Relaxed structures: I4/mmm HfH2(101) on P-3m1 HfTe2(0001)

16 cells of HfH2(101) on 11 of HfTe2(0001), with [010] along [1-100]; the film is strained by −0.5% and −1.3% in the plane and +1.2% along its normal. The learned potential PET-MAD placed the film on the substrate, for up to three pairs of terminations. DFT then relaxed up to 6 Å on each side of the interface, with the rest of the substrate held and the rest of the film rigid, and the same atoms of each slab alone.

The interface (128 H, 86 Hf and 44 Te atoms), relaxed in r2SCAN+rVV10:
258
Lattice="0 6.8659 0 -21.8023 -3.433 0 0 0 35.84" pbc="T T F"
Te -19.823 -2.292 6.715
Te -15.859 -2.292 6.715
Te -17.841 1.142 6.715
Te -13.877 1.141 6.715
Te -9.913 1.141 6.715
Te -5.949 1.141 6.715
Te -1.985 1.141 6.715
Te -11.895 4.574 6.715
Te -7.931 4.574 6.715
Te -3.967 4.575 6.715
Te -0.003 4.575 6.715
Hf -19.824 -0.009 8.469
Hf -15.86 -0.009 8.469
Hf -11.896 -0.009 8.469
Hf -7.932 -0.009 8.469
Hf -3.968 -0.009 8.469
Hf -17.842 3.424 8.469
Hf -13.878 3.424 8.469
Hf -9.914 3.424 8.469
Hf -5.95 3.424 8.469
Hf -1.986 3.424 8.469
Hf -0.004 6.857 8.469
Te -17.842 -1.145 10.216
Te -13.878 -1.145 10.216
Te -9.914 -1.145 10.216
Te -19.824 2.288 10.216
Te -15.86 2.288 10.216
Te -11.896 2.288 10.216
Te -7.932 2.288 10.216
Te -3.968 2.288 10.216
Te -0.004 2.288 10.216
Te -5.95 5.721 10.216
Te -1.986 5.721 10.216
Te -19.829 -2.27 13.488
Te -15.811 -2.336 13.52
Te -17.86 1.118 13.477
Te -9.867 1.109 13.478
Te -5.995 1.082 13.508
Te -13.897 1.16 13.479
Te -2.006 1.156 13.493
Te -11.931 4.514 13.47
Te -7.958 4.595 13.474
Te -3.946 4.576 13.476
Te -0.01 4.516 13.558
Hf -11.891 -0.034 15.107
Hf -5.967 3.414 15.12
Hf -15.864 -0.025 15.177
Hf -3.987 -0.006 15.206
Hf -17.84 3.416 15.165
Hf -9.928 3.406 15.168
Hf -0.019 6.85 15.165
Hf -19.788 -0.015 15.279
Hf -7.958 -0.046 15.309
Hf -13.843 3.387 15.31
Hf -2.038 3.413 15.276
Te -17.815 -1.2 17.009
Te -10.014 -1.193 16.994
Te -13.83 -1.077 16.97
Te -15.914 2.219 16.989
Te -11.838 2.161 16.996
Te -0.013 2.198 16.989
Te -4.051 2.3 17.006
Te -19.803 2.357 16.987
Te -7.923 2.353 16.971
Te -5.925 5.6 16.988
Te -2.005 5.766 16.996
H -19.903 -1.988 19.319
H -11.748 -0.216 19.313
H -6.256 3.177 19.338
H -3.573 4.853 19.326
H -14.507 -2.036 19.421
H -6.301 -0.154 19.43
H -9.044 1.419 19.367
H -14.42 1.479 19.358
H -17.209 3.232 19.352
H -0.853 3.248 19.41
H -11.742 3.281 19.446
H -8.945 4.896 19.415
H -0.77 6.582 19.405
H -17.146 -0.217 19.461
H -19.939 1.361 19.471
H -3.526 1.393 19.481
Hf -21.789 -1.944 19.983
Hf -13.627 -0.292 19.988
Hf -2.66 -0.306 20.017
Hf -16.31 1.506 19.994
Hf -10.913 1.532 20.018
Hf -19.088 3.114 19.999
Hf -8.145 3.146 19.989
Hf -10.825 4.948 20.025
Hf -5.454 4.952 19.987
Hf -16.338 -1.942 20.12
Hf -19.012 -0.289 20.08
Hf -8.146 -0.244 20.125
Hf -5.374 1.478 20.118
Hf -2.717 3.137 20.065
Hf -13.585 3.19 20.13
Hf -21.752 1.45 20.187
H -18.251 -2.026 20.738
H -12.753 -1.948 20.734
H -4.576 -0.262 20.738
H -15.499 -0.218 20.744
H -10.069 -0.197 20.734
H -18.212 1.449 20.736
H -12.793 1.436 20.731
H -1.864 1.428 20.742
H -7.314 1.479 20.748
H -20.954 3.208 20.745
H -10.041 3.21 20.727
H -4.612 3.228 20.734
H -7.326 4.875 20.736
H -20.937 -0.291 20.759
H -15.51 3.189 20.754
H -1.888 4.86 20.753
H -16.527 -1.976 22.097
H -19.249 -0.275 22.082
H -2.9 -0.272 22.064
H -13.8 -0.245 22.055
H -8.35 -0.244 22.093
H -0.176 1.448 22.061
H -16.528 1.466 22.06
H -11.077 1.469 22.054
H -5.627 1.467 22.097
H -19.25 3.174 22.053
H -13.8 3.182 22.1
H -8.351 3.183 22.054
H -2.899 3.172 22.068
H -11.075 4.915 22.06
H -5.627 4.89 22.054
H -0.179 4.881 22.136
Hf -18.426 -1.983 22.8
Hf -12.974 -1.955 22.794
Hf -21.152 -0.283 22.809
Hf -4.805 -0.266 22.789
Hf -15.698 -0.247 22.794
Hf -10.255 -0.248 22.795
Hf -2.078 1.448 22.789
Hf -18.432 1.458 22.786
Hf -12.967 1.46 22.794
Hf -7.528 1.479 22.806
Hf -21.144 3.178 22.802
Hf -15.704 3.165 22.808
Hf -10.256 3.187 22.78
Hf -4.798 3.182 22.795
Hf -7.522 4.891 22.792
Hf -2.086 4.891 22.809
H -20.334 -1.985 23.486
H -14.892 -1.971 23.491
H -17.619 -0.258 23.489
H -6.72 -0.251 23.491
H -12.162 -0.249 23.483
H -20.344 1.448 23.497
H -14.884 1.458 23.485
H -9.446 1.472 23.484
H -3.994 1.455 23.491
H -17.617 3.166 23.484
H -12.168 3.186 23.489
H -6.711 3.185 23.485
H -1.27 3.166 23.489
H -9.443 4.898 23.485
H -3.994 4.893 23.485
H -1.265 6.605 23.489
H -18.727 -1.976 24.826
H -13.277 -1.976 24.826
H -21.452 -0.26 24.826
H -16.002 -0.26 24.826
H -10.551 -0.26 24.826
H -5.101 -0.26 24.826
H -18.727 1.457 24.826
H -13.277 1.457 24.826
H -7.826 1.457 24.826
H -2.375 1.457 24.826
H -21.452 3.173 24.826
H -16.002 3.173 24.826
H -10.551 3.173 24.826
H -5.101 3.173 24.826
H -7.826 4.89 24.826
H -2.375 4.89 24.826
Hf -20.627 -1.976 25.515
Hf -15.177 -1.976 25.515
Hf -17.902 -0.259 25.515
Hf -12.451 -0.259 25.515
Hf -7.001 -0.259 25.515
Hf -20.627 1.457 25.515
Hf -15.177 1.457 25.515
Hf -9.726 1.457 25.515
Hf -4.275 1.457 25.515
Hf -17.902 3.174 25.515
Hf -12.451 3.174 25.515
Hf -7.001 3.174 25.515
Hf -1.55 3.174 25.515
Hf -9.726 4.89 25.515
Hf -4.275 4.89 25.515
Hf -1.55 6.606 25.515
H -17.073 -1.974 26.268
H -19.798 -0.257 26.268
H -14.348 -0.257 26.268
H -8.897 -0.257 26.268
H -3.446 -0.257 26.268
H -17.073 1.459 26.268
H -11.622 1.459 26.268
H -6.172 1.459 26.268
H -0.721 1.459 26.268
H -19.798 3.176 26.268
H -14.348 3.176 26.268
H -8.897 3.176 26.268
H -3.446 3.176 26.268
H -11.622 4.892 26.268
H -6.172 4.892 26.268
H -0.721 4.892 26.268
H -20.848 -1.977 27.586
H -15.397 -1.977 27.586
H -18.122 -0.261 27.586
H -12.672 -0.261 27.586
H -7.221 -0.261 27.586
H -1.771 -0.26 27.586
H -20.848 1.456 27.586
H -15.397 1.456 27.586
H -9.946 1.456 27.586
H -4.496 1.456 27.586
H -18.122 3.172 27.586
H -12.672 3.172 27.586
H -7.221 3.172 27.586
H -1.771 3.173 27.586
H -9.946 4.889 27.586
H -4.496 4.889 27.586
Hf -17.314 -1.979 28.295
Hf -20.039 -0.262 28.295
Hf -14.589 -0.262 28.295
Hf -9.138 -0.262 28.295
Hf -3.688 -0.262 28.295
Hf -17.314 1.454 28.295
Hf -11.863 1.454 28.295
Hf -6.413 1.454 28.295
Hf -0.962 1.454 28.295
Hf -20.039 3.171 28.295
Hf -14.589 3.171 28.295
Hf -9.138 3.171 28.295
Hf -3.688 3.171 28.295
Hf -11.863 4.887 28.295
Hf -6.413 4.887 28.295
Hf -0.962 4.887 28.295
H -19.18 -1.974 29.118
H -13.729 -1.974 29.118
H -16.455 -0.258 29.118
H -11.004 -0.258 29.118
H -5.553 -0.258 29.118
H -19.18 1.459 29.118
H -13.729 1.459 29.118
H -8.279 1.459 29.118
H -2.828 1.459 29.118
H -16.455 3.175 29.118
H -11.004 3.175 29.118
H -5.553 3.175 29.118
H -0.103 3.175 29.118
H -8.279 4.892 29.118
H -2.828 4.892 29.118
H -0.103 6.608 29.118

The strained slab of I4/mmm HfH2(101) alone (128 H and 64 Hf atoms), relaxed in r2SCAN+rVV10:
192
Lattice="0 6.8659 0 -21.8023 -3.433 0 0 0 23.04" pbc="T T F"
H -19.751 -1.98 6.564
H -14.301 -1.982 6.564
H -17.026 -0.264 6.564
H -11.575 -0.266 6.564
H -6.125 -0.265 6.564
H -19.751 1.453 6.564
H -14.301 1.451 6.564
H -8.85 1.451 6.564
H -3.399 1.452 6.564
H -17.026 3.169 6.564
H -11.575 3.167 6.564
H -6.125 3.168 6.564
H -0.674 3.169 6.564
H -8.85 4.884 6.564
H -3.399 4.885 6.564
H -0.674 6.602 6.564
Hf -21.603 -1.98 7.439
Hf -16.153 -1.981 7.439
Hf -18.878 -0.264 7.439
Hf -13.427 -0.265 7.439
Hf -7.977 -0.265 7.44
Hf -2.526 -0.264 7.439
Hf -21.603 1.453 7.439
Hf -16.153 1.452 7.439
Hf -10.702 1.451 7.439
Hf -5.252 1.452 7.44
Hf -18.878 3.169 7.439
Hf -13.427 3.168 7.439
Hf -7.977 3.168 7.44
Hf -2.526 3.169 7.439
Hf -10.702 4.884 7.439
Hf -5.252 4.885 7.439
H -18.071 -1.98 8.084
H -12.621 -1.982 8.084
H -20.797 -0.264 8.084
H -15.346 -0.264 8.084
H -9.895 -0.266 8.084
H -4.445 -0.265 8.084
H -18.071 1.453 8.084
H -12.621 1.451 8.084
H -7.17 1.451 8.084
H -1.719 1.453 8.084
H -20.796 3.169 8.084
H -15.346 3.168 8.084
H -9.895 3.167 8.084
H -4.445 3.168 8.084
H -7.17 4.884 8.084
H -1.719 4.885 8.084
H -16.414 -1.982 9.413
H -19.139 -0.265 9.413
H -13.689 -0.266 9.413
H -8.238 -0.266 9.413
H -2.787 -0.265 9.413
H -16.414 1.451 9.413
H -10.963 1.45 9.413
H -5.513 1.451 9.413
H -0.062 1.451 9.413
H -19.139 3.168 9.413
H -13.689 3.167 9.413
H -8.238 3.167 9.413
H -2.787 3.168 9.413
H -10.963 4.883 9.413
H -5.513 4.884 9.413
H -0.062 4.884 9.413
Hf -18.34 -1.982 10.159
Hf -12.889 -1.982 10.159
Hf -21.065 -0.265 10.159
Hf -15.615 -0.266 10.159
Hf -10.164 -0.266 10.159
Hf -4.713 -0.266 10.159
Hf -18.34 1.451 10.159
Hf -12.889 1.45 10.159
Hf -7.439 1.45 10.159
Hf -1.988 1.451 10.159
Hf -21.065 3.168 10.159
Hf -15.615 3.167 10.159
Hf -10.164 3.167 10.159
Hf -4.713 3.167 10.159
Hf -7.439 4.883 10.159
Hf -1.988 4.884 10.159
H -20.252 -1.982 10.853
H -14.801 -1.982 10.853
H -17.526 -0.266 10.853
H -12.076 -0.266 10.853
H -6.625 -0.266 10.853
H -9.351 1.45 10.853
H -20.252 1.451 10.853
H -14.801 1.451 10.853
H -3.9 1.45 10.853
H -17.526 3.167 10.853
H -12.076 3.167 10.853
H -6.625 3.167 10.853
H -1.175 3.167 10.853
H -9.351 4.883 10.853
H -3.9 4.883 10.853
H -1.175 6.6 10.853
H -18.623 -1.984 12.188
H -13.172 -1.984 12.188
H -21.348 -0.268 12.188
H -15.898 -0.268 12.188
H -10.447 -0.268 12.188
H -4.996 -0.268 12.188
H -18.623 1.449 12.188
H -13.172 1.449 12.188
H -7.722 1.449 12.188
H -2.271 1.449 12.188
H -21.348 3.165 12.188
H -15.898 3.165 12.188
H -10.447 3.165 12.188
H -4.996 3.165 12.188
H -7.722 4.882 12.188
H -2.271 4.882 12.188
Hf -20.523 -1.984 12.876
Hf -15.072 -1.984 12.876
Hf -17.798 -0.267 12.876
Hf -12.347 -0.267 12.876
Hf -6.896 -0.267 12.876
Hf -20.523 1.449 12.876
Hf -15.072 1.449 12.876
Hf -9.622 1.449 12.876
Hf -4.171 1.449 12.876
Hf -17.798 3.166 12.876
Hf -12.347 3.166 12.876
Hf -6.896 3.166 12.876
Hf -1.446 3.166 12.876
Hf -9.622 4.882 12.876
Hf -4.171 4.882 12.876
Hf -1.446 6.599 12.876
H -16.968 -1.982 13.63
H -19.694 -0.265 13.63
H -14.243 -0.265 13.63
H -8.793 -0.265 13.63
H -3.342 -0.265 13.63
H -16.968 1.451 13.63
H -11.518 1.451 13.63
H -6.067 1.451 13.63
H -0.617 1.451 13.63
H -19.694 3.168 13.63
H -14.243 3.168 13.63
H -8.793 3.168 13.63
H -3.342 3.168 13.63
H -11.518 4.884 13.63
H -6.067 4.884 13.63
H -0.617 4.884 13.63
H -20.743 -1.985 14.948
H -15.293 -1.985 14.948
H -18.018 -0.268 14.948
H -12.567 -0.268 14.948
H -7.117 -0.268 14.948
H -20.743 1.448 14.948
H -15.293 1.448 14.948
H -9.842 1.448 14.948
H -4.392 1.448 14.948
H -18.018 3.165 14.948
H -12.567 3.165 14.948
H -7.117 3.165 14.948
H -1.666 3.165 14.948
H -9.842 4.881 14.948
H -4.392 4.881 14.948
H -1.666 6.598 14.948
Hf -17.21 -1.987 15.657
Hf -19.935 -0.27 15.657
Hf -14.484 -0.27 15.657
Hf -9.034 -0.27 15.657
Hf -3.583 -0.27 15.657
Hf -17.21 1.446 15.657
Hf -11.759 1.446 15.657
Hf -6.309 1.446 15.657
Hf -0.858 1.446 15.657
Hf -19.935 3.163 15.657
Hf -14.484 3.163 15.657
Hf -9.034 3.163 15.657
Hf -3.583 3.163 15.657
Hf -11.759 4.879 15.657
Hf -6.309 4.879 15.657
Hf -0.858 4.879 15.657
H -19.076 -1.982 16.48
H -13.625 -1.982 16.48
H -16.35 -0.266 16.48
H -10.9 -0.266 16.48
H -5.449 -0.266 16.48
H -19.076 1.451 16.48
H -13.625 1.451 16.48
H -8.175 1.451 16.48
H -2.724 1.451 16.48
H -16.35 3.167 16.48
H -10.9 3.167 16.48
H -5.449 3.167 16.48
H 0.001 3.167 16.48
H -8.175 4.884 16.48
H -2.724 4.884 16.48
H 0.001 6.6 16.48
